Relaxed surfaces of PtBiTe (P3m1)

Miller indices refer to the conventional cell with roughly a = 4.2 Å, c = 5.3 Å. A slab's termination, or an adsorbate's site, needn't be the most stable one. Unless it was free, the lattice is the bulk crystal's, which may come from another functional.

A (0001) slab (2 Bi, 2 Pt and 2 Te atoms), relaxed in RPBE with the first 2 atoms held:
6
Lattice="4.1198 0 0 -2.0599 3.5678 0 0 0 22.6743" pbc="T T F"
Bi 0 2.379 10.019
Te 2.06 1.189 12.655
Te 2.06 1.189 7.224
Pt 0 0 8.487
Pt 0 0 13.99
Bi 0 2.379 15.494

A (0001) slab (2 Bi, 2 Pt and 2 Te atoms), relaxed in RPBE with the first 3 atoms held:
6
Lattice="4.1198 0 0 -2.0599 3.5678 0 0 0 22.6743" pbc="T T F"
Te 2.06 1.189 5.974
Pt 0 0 7.237
Bi 0 2.379 8.769
Te 2.06 1.189 11.575
Pt 0 0 12.893
Bi 0 2.379 14.399

A (0001) slab with C added as an adsorbate (6 Bi, 1 C, 6 Pt and 6 Te atoms), relaxed in RPBE with the first 9 atoms held:
19
Lattice="0 7.1356 0 -6.1796 3.5678 0 0 0 22.6743" pbc="T T F"
Bi -4.12 2.379 5.93
Bi 0 2.379 5.93
Bi -2.06 5.946 5.93
Pt 0 0 7.435
Pt -2.06 3.568 7.435
Pt -4.12 7.136 7.435
Te -2.06 1.189 8.769
Te -4.12 4.757 8.769
Te 0 4.757 8.769
Bi -4.5 9.728 11.395
Bi -1.2 2.976 12.437
Bi -3.186 6.672 12.436
C -5.459 10.279 13.39
Pt -3.553 4.09 13.79
Pt -5.326 8.154 13.789
Pt -0.998 7.702 13.958
Te -1.43 5.249 15.125
Te -5.27 5.737 15.124
Te -3.101 8.917 15.245

A (0001) slab with C added as an adsorbate (6 Bi, 1 C, 6 Pt and 6 Te atoms), relaxed in RPBE with the first 9 atoms held:
19
Lattice="0 7.1356 0 -6.1796 3.5678 0 0 0 22.6743" pbc="T T F"
Bi -4.12 2.379 5.93
Bi 0 2.379 5.93
Bi -2.06 5.946 5.93
Pt 0 0 7.435
Pt -2.06 3.568 7.435
Pt -4.12 7.136 7.435
Te -2.06 1.189 8.769
Te -4.12 4.757 8.769
Te 0 4.757 8.769
Bi -0.235 2.384 11.55
Bi -1.825 5.952 11.55
Bi -4.12 2.583 11.734
Pt -4.12 5.984 13.101
Pt -0.032 0.159 13.236
Pt -2.028 3.726 13.236
C -4.12 7.963 13.332
Te -2.246 1.301 14.498
Te -5.993 8.437 14.498
Te -4.12 4.31 15.081

A (0001) slab (6 Bi, 6 Pt and 6 Te atoms), relaxed in RPBE with the first 9 atoms held:
18
Lattice="0 7.1356 0 -6.1796 3.5678 0 0 0 22.6743" pbc="T T F"
Bi -4.12 2.379 5.93
Bi 0 2.379 5.93
Bi -2.06 5.946 5.93
Pt 0 0 7.435
Pt -2.06 3.568 7.435
Pt -4.12 7.136 7.435
Te -2.06 1.189 8.769
Te -4.12 4.757 8.769
Te 0 4.757 8.769
Bi -4.109 2.372 11.589
Bi -6.167 5.938 11.592
Bi -2.047 5.939 11.592
Pt -6.164 3.559 13.112
Pt -2.046 3.558 13.106
Pt -4.105 7.128 13.106
Te -2.045 1.181 14.375
Te -4.105 4.752 14.375
Te -6.167 8.315 14.375

A (0001) slab with CH3 added as an adsorbate (6 Bi, 1 C, 3 H, 6 Pt and 6 Te atoms), relaxed in RPBE with the first 9 atoms held:
22
Lattice="0 7.1356 0 -6.1796 3.5678 0 0 0 22.6743" pbc="T T F"
Bi -4.12 2.379 5.93
Bi 0 2.379 5.93
Bi -2.06 5.946 5.93
Pt 0 0 7.435
Pt -2.06 3.568 7.435
Pt -4.12 7.136 7.435
Te -2.06 1.189 8.769
Te -4.12 4.757 8.769
Te 0 4.757 8.769
Bi -0.015 2.383 11.603
Bi -2.044 5.951 11.603
Bi -4.12 9.489 11.603
Pt -2.028 3.543 13.144
Pt -0.032 7.111 13.144
Pt -4.12 7.169 13.148
Te -4.12 4.75 14.316
Te -0.001 4.752 14.449
Te -2.059 8.32 14.449
C -4.12 4.734 16.532
H -4.12 3.687 16.851
H -5.024 5.253 16.865
H -3.216 5.253 16.865

A (0001) slab with CH3 added as an adsorbate (6 Bi, 1 C, 3 H, 6 Pt and 6 Te atoms), relaxed in RPBE with the first 9 atoms held:
22
Lattice="0 7.1356 0 -6.1796 3.5678 0 0 0 22.6743" pbc="T T F"
Te -2.06 1.189 5.974
Te -4.12 4.757 5.974
Te 0 4.757 5.974
Pt 0 0 7.237
Pt -2.06 3.568 7.237
Pt -4.12 7.136 7.237
Bi -4.12 2.379 8.769
Bi 0 2.379 8.769
Bi -2.06 5.946 8.769
Te -4.109 4.76 11.649
Te -0.011 4.795 11.649
Te -2.092 8.327 11.649
Pt -2.116 3.608 13.02
Pt -0.011 7.097 13.019
Pt -4.085 7.175 13.021
Bi -0.011 2.392 14.363
Bi -4.131 2.393 14.525
Bi -2.071 5.961 14.529
C -0.015 2.394 16.714
H -1.051 2.278 17.051
H -5.577 5.123 17.054
H -5.777 6.916 17.054
